Relaxed structures: P63/mmc Zr(0001) on P4/mmm CoPt(001)

5 cells of Zr(0001) on 6 of CoPt(001), with [1-100] along [100]; the film is strained by −0.9% and −4.7% in the plane and +1.9% along its normal. The learned potential PET-MAD placed the film on the substrate, for up to three pairs of terminations. DFT then relaxed up to 6 Å on each side of the interface, with the rest of the substrate held and the rest of the film rigid, and the same atoms of each slab alone.

The interface (Co24Pt24Zr25), relaxed in r2SCAN+rVV10:
73
Lattice="-5.3438 0 0 -2.6719 -8.0157 0 0 0 40.32" pbc="T T F"
Co -5.344 -5.344 7.407
Co -2.672 -5.344 7.407
Co -5.344 -2.672 7.407
Co -2.672 -2.672 7.407
Co -2.672 0 7.407
Co 0 0 7.407
Pt -6.68 -6.68 9.262
Pt -4.008 -6.68 9.262
Pt -4.008 -4.008 9.262
Pt -1.336 -4.008 9.262
Pt -4.008 -1.336 9.262
Pt -1.336 -1.336 9.262
Co -5.344 -5.344 11.118
Co -2.672 -5.344 11.118
Co -5.344 -2.672 11.118
Co -2.672 -2.672 11.118
Co -2.672 0 11.118
Co 0 0 11.118
Pt -6.68 -6.68 12.973
Pt -4.008 -6.68 12.973
Pt -4.008 -4.008 12.973
Pt -1.336 -4.008 12.973
Pt -4.008 -1.336 12.973
Pt -1.336 -1.336 12.973
Co -5.344 -5.344 14.829
Co -2.672 -5.344 14.829
Co -5.344 -2.672 14.829
Co -2.672 -2.672 14.829
Co -2.672 0 14.829
Co 0 0 14.829
Pt -6.679 -6.677 16.683
Pt -4.008 -6.682 16.68
Pt -4.008 -4.008 16.672
Pt -1.336 -4.005 16.685
Pt -4.008 -1.336 16.673
Pt -1.336 -1.338 16.683
Co -5.338 -5.326 18.519
Co -2.684 -5.337 18.537
Co -5.329 -2.672 18.519
Co -5.343 -0.017 18.52
Co -2.682 -0.006 18.535
Co -2.691 -2.673 18.552
Pt -6.69 -6.672 20.352
Pt -4.02 -6.689 20.354
Pt -4.023 -4.013 20.411
Pt -1.339 -4.002 20.373
Pt -4.022 -1.333 20.408
Pt -1.339 -1.342 20.371
Zr -2.669 -7.535 22.597
Zr -5.345 -5.799 22.596
Zr -5.355 -2.659 22.56
Zr -2.652 -4.312 22.704
Zr -2.654 -1.001 22.702
Zr -6.173 -7.424 25.194
Zr -3.5 -5.912 25.19
Zr -6.129 -4.245 25.199
Zr -3.514 -2.659 25.182
Zr -0.785 -1.075 25.195
Zr -2.731 -7.462 27.894
Zr -5.403 -5.859 27.894
Zr -2.731 -4.256 27.894
Zr -5.403 -2.653 27.894
Zr -2.731 -1.05 27.894
Zr -6.229 -7.469 30.54
Zr -3.558 -5.866 30.54
Zr -6.229 -4.263 30.54
Zr -3.558 -2.66 30.54
Zr -0.886 -1.057 30.54
Zr -2.807 -7.478 32.999
Zr -5.479 -5.875 32.999
Zr -2.807 -4.272 32.999
Zr -5.479 -2.669 32.999
Zr -2.807 -1.065 32.999

The strained slab of P63/mmc Zr(0001) alone (Zr25), relaxed in r2SCAN+rVV10:
25
Lattice="-5.3438 0 0 -2.6719 -8.0157 0 0 0 24" pbc="T T F"
Zr -2.685 -7.477 6.833
Zr -5.353 -5.873 6.823
Zr -2.685 -4.271 6.831
Zr -5.354 -2.666 6.824
Zr -2.683 -1.066 6.825
Zr -6.085 -7.485 9.307
Zr -3.416 -5.881 9.314
Zr -6.086 -4.279 9.307
Zr -3.416 -2.674 9.311
Zr -0.744 -1.075 9.311
Zr -2.701 -7.465 12.005
Zr -5.373 -5.862 12.005
Zr -2.701 -4.259 12.005
Zr -5.373 -2.656 12.005
Zr -2.701 -1.053 12.005
Zr -6.2 -7.472 14.651
Zr -3.528 -5.869 14.651
Zr -6.2 -4.266 14.651
Zr -3.528 -2.663 14.651
Zr -0.856 -1.06 14.651
Zr -2.778 -7.481 17.11
Zr -5.45 -5.878 17.11
Zr -2.778 -4.275 17.11
Zr -5.45 -2.671 17.11
Zr -2.778 -1.068 17.11

The interface (Co24Pt24Zr25), relaxed in r2SCAN+rVV10:
73
Lattice="-5.3438 0 0 -2.6719 -8.0157 0 0 0 38.4" pbc="T T F"
Pt -6.68 -6.68 6.542
Pt -4.008 -6.68 6.542
Pt -4.008 -4.008 6.542
Pt -1.336 -4.008 6.542
Pt -4.008 -1.336 6.542
Pt -1.336 -1.336 6.542
Co -5.344 -5.344 8.398
Co -2.672 -5.344 8.398
Co -5.344 -2.672 8.398
Co -2.672 -2.672 8.398
Co -2.672 0 8.398
Co 0 0 8.398
Pt -6.68 -6.68 10.253
Pt -4.008 -6.68 10.253
Pt -4.008 -4.008 10.253
Pt -1.336 -4.008 10.253
Pt -4.008 -1.336 10.253
Pt -1.336 -1.336 10.253
Co -5.344 -5.344 12.109
Co -2.672 -5.344 12.109
Co -5.344 -2.672 12.109
Co -2.672 -2.672 12.109
Co -2.672 0 12.109
Co 0 0 12.109
Pt -6.68 -6.68 13.964
Pt -4.008 -6.68 13.964
Pt -4.008 -4.008 13.964
Pt -1.336 -4.008 13.964
Pt -4.008 -1.336 13.964
Pt -1.336 -1.336 13.964
Co -5.332 -5.332 15.813
Co -2.688 -5.336 15.814
Co -5.345 -2.672 15.814
Co -2.674 -2.674 15.814
Co -2.663 -0.006 15.813
Co -0.018 -0.006 15.813
Pt -6.682 -6.678 17.599
Pt -1.341 -3.998 17.648
Pt -4.012 -1.341 17.639
Pt -4.017 -6.679 17.734
Pt -4.015 -4.015 17.706
Pt -1.341 -1.325 17.711
Co -7.933 -7.995 19.484
Co -2.593 -5.356 19.485
Co -5.438 -5.347 19.499
Co -5.338 -2.664 19.51
Co -2.684 -2.671 19.51
Co -2.774 -0.005 19.497
Zr -6.676 -6.641 21.577
Zr -3.984 -4.947 21.628
Zr -1.317 -3.51 21.625
Zr -3.992 -1.753 21.619
Zr -1.313 -0.29 21.633
Zr -4.831 -6.625 24.167
Zr -2.144 -5.037 24.232
Zr -4.823 -3.405 24.216
Zr -2.151 -1.839 24.212
Zr -4.815 -0.207 24.236
Zr -6.723 -6.637 26.893
Zr -4.051 -5.034 26.893
Zr -1.379 -3.431 26.893
Zr -4.051 -1.827 26.893
Zr -1.379 -0.224 26.893
Zr -4.877 -6.644 29.54
Zr -2.205 -5.04 29.54
Zr -4.877 -3.437 29.54
Zr -2.205 -1.834 29.54
Zr -4.877 -0.231 29.54
Zr -6.799 -6.652 31.999
Zr -4.127 -5.049 31.999
Zr -1.455 -3.446 31.999
Zr -4.127 -1.843 31.999
Zr -1.455 -0.24 31.999
